Relaxed point defects in ZrN (Fm-3m)

Each is one defect in a periodic cell, named by the atoms that it adds and removes. Nearby atoms may have rearranged, and its site needn't be the most stable one. Unless it was free, the lattice is the bulk crystal's, which may come from another functional.

Pt in place of one Zr atom (N27PtZr26), relaxed in PBEsol:
54
Lattice="6.8283 0 -6.8283 -6.8283 -6.8283 0 0 6.8283 -6.8283" pbc="T T T"
N 2.273 2.273 -11.384
Zr 4.543 2.285 -11.371
Zr 2.285 4.543 -11.371
N 4.556 4.556 -11.384
N 0 0 -11.224
N 0 -2.286 -9.115
N -2.286 0 -9.115
N 2.286 0 -9.115
N 0 2.286 -9.115
Zr 2.285 2.285 -9.114
N 4.556 2.273 -9.101
Zr 4.543 4.543 -9.114
N 2.273 4.556 -9.101
Zr 0 0 -9.036
N 0 -4.395 -6.828
N -2.286 -2.286 -6.828
N 2.286 -2.286 -6.828
Zr 0 -2.208 -6.828
N -4.395 0 -6.828
Zr -2.208 0 -6.828
N 0 0 -6.828
Zr 2.208 0 -6.828
N 4.395 0 -6.828
Zr 0 2.208 -6.828
Zr 4.587 2.241 -6.828
N -2.286 2.286 -6.828
N 2.286 2.286 -6.828
N 0 4.395 -6.828
Zr 2.241 4.587 -6.828
N -2.273 -4.556 -4.556
Zr 0 -4.587 -4.587
N -4.556 -2.273 -4.556
Zr -4.587 0 -4.587
Zr 0 0 -4.62
Zr 4.587 0 -4.587
Zr 0 4.587 -4.587
Zr -4.543 -4.543 -4.543
Zr -2.285 -2.285 -4.543
N 0 -2.286 -4.542
N -2.286 0 -4.542
N 2.286 0 -4.542
N 0 2.286 -4.542
N 0 0 -2.433
N -4.556 -4.556 -2.273
Zr -2.285 -4.543 -2.285
Zr -4.543 -2.285 -2.285
N -2.273 -2.273 -2.273
Zr 0 -2.241 -2.241
Zr -2.241 0 -2.241
Zr 2.241 0 -2.241
Zr 0 2.241 -2.241
Zr -4.587 -4.587 0
Zr -2.241 -2.241 0
Pt 0 0 0

Pt in place of one N atom (N26PtZr27), relaxed in PBEsol:
54
Lattice="6.8283 0 -6.8283 -6.8283 -6.8283 0 0 6.8283 -6.8283" pbc="T T T"
Zr 0.005 0.005 -13.652
Zr 4.547 4.547 -13.652
N -0.019 -0.019 -11.381
Pt 2.276 2.276 -11.381
N 4.571 4.571 -11.381
Zr 6.818 4.563 -11.381
Zr 4.563 6.818 -11.381
N -0.004 -2.272 -9.1
Zr 2.276 -2.266 -9.094
N -2.272 -0.004 -9.1
Zr 0.005 0.005 -9.11
N 2.276 -0.019 -9.085
Zr 4.547 0.005 -9.11
Zr -2.266 2.276 -9.094
N -0.019 2.276 -9.085
N 4.571 2.276 -9.085
Zr 6.818 2.276 -9.094
Zr 0.005 4.547 -9.11
Zr 4.547 4.547 -9.11
N 2.276 4.571 -9.085
Zr 2.276 6.818 -9.094
Zr 2.276 2.276 -8.898
N -0.019 -4.552 -6.848
N -2.272 -2.272 -6.832
Zr 0.005 -2.281 -6.823
N 2.276 -2.257 -6.848
N -4.552 -0.019 -6.848
Zr -2.281 0.005 -6.823
N -0.004 -0.004 -6.832
Zr 2.276 -0.01 -6.839
N 4.556 -0.004 -6.832
N -2.257 2.276 -6.848
Zr -0.01 2.276 -6.839
N 2.276 2.276 -6.761
Zr 4.563 2.276 -6.839
N -0.004 4.556 -6.832
Zr 2.276 4.563 -6.839
N -2.344 -4.552 -4.552
Zr -0.206 -4.552 -4.552
N -4.552 -2.344 -4.552
Zr -2.266 -2.266 -4.552
N -0.019 -2.257 -4.552
Zr 2.276 -2.07 -4.552
Zr -4.552 -0.206 -4.552
N -2.257 -0.019 -4.552
Zr -0.01 -0.01 -4.552
N 2.276 0.067 -4.552
Zr -2.07 2.276 -4.552
N 0.067 2.276 -4.552
Zr 2.276 2.276 -4.552
N -4.552 -4.552 -2.344
N -2.272 -2.272 -2.272
N -0.004 -0.004 -2.272
Zr -4.552 -4.552 -0.206
